Relaxed crystal structures

Co21Sn2B6 (Fm-3m), relaxed in r2SCAN:
{"group": "Fm-3m", "cell": {"a": 10.514}, "sites": [["Co", "4a", 0, 0, 0], ["Co", "32f", 0.3856, 0.3856, 0.3856], ["Co", "48h", 0, 0.1704, 0.1704], ["Sn", "8c", 0.25, 0.25, 0.25], ["B", "24e", 0.2737, 0, 0]]}

Cr2Co21B6 (Fm-3m), relaxed in r2SCAN:
{"group": "Fm-3m", "cell": {"a": 10.391}, "sites": [["Cr", "8c", 0.25, 0.25, 0.25], ["Co", "4a", 0, 0, 0], ["Co", "32f", 0.3811, 0.3811, 0.3811], ["Co", "48h", 0, 0.1705, 0.1705], ["B", "24e", 0.2758, 0, 0]]}

Co21In2B6 (Fm-3m), relaxed in r2SCAN:
{"group": "Fm-3m", "cell": {"a": 10.538}, "sites": [["Co", "4a", 0, 0, 0], ["Co", "32f", 0.3877, 0.3877, 0.3877], ["Co", "48h", 0, 0.1707, 0.1707], ["In", "8c", 0.25, 0.25, 0.25], ["B", "24e", 0.2699, 0, 0]]}
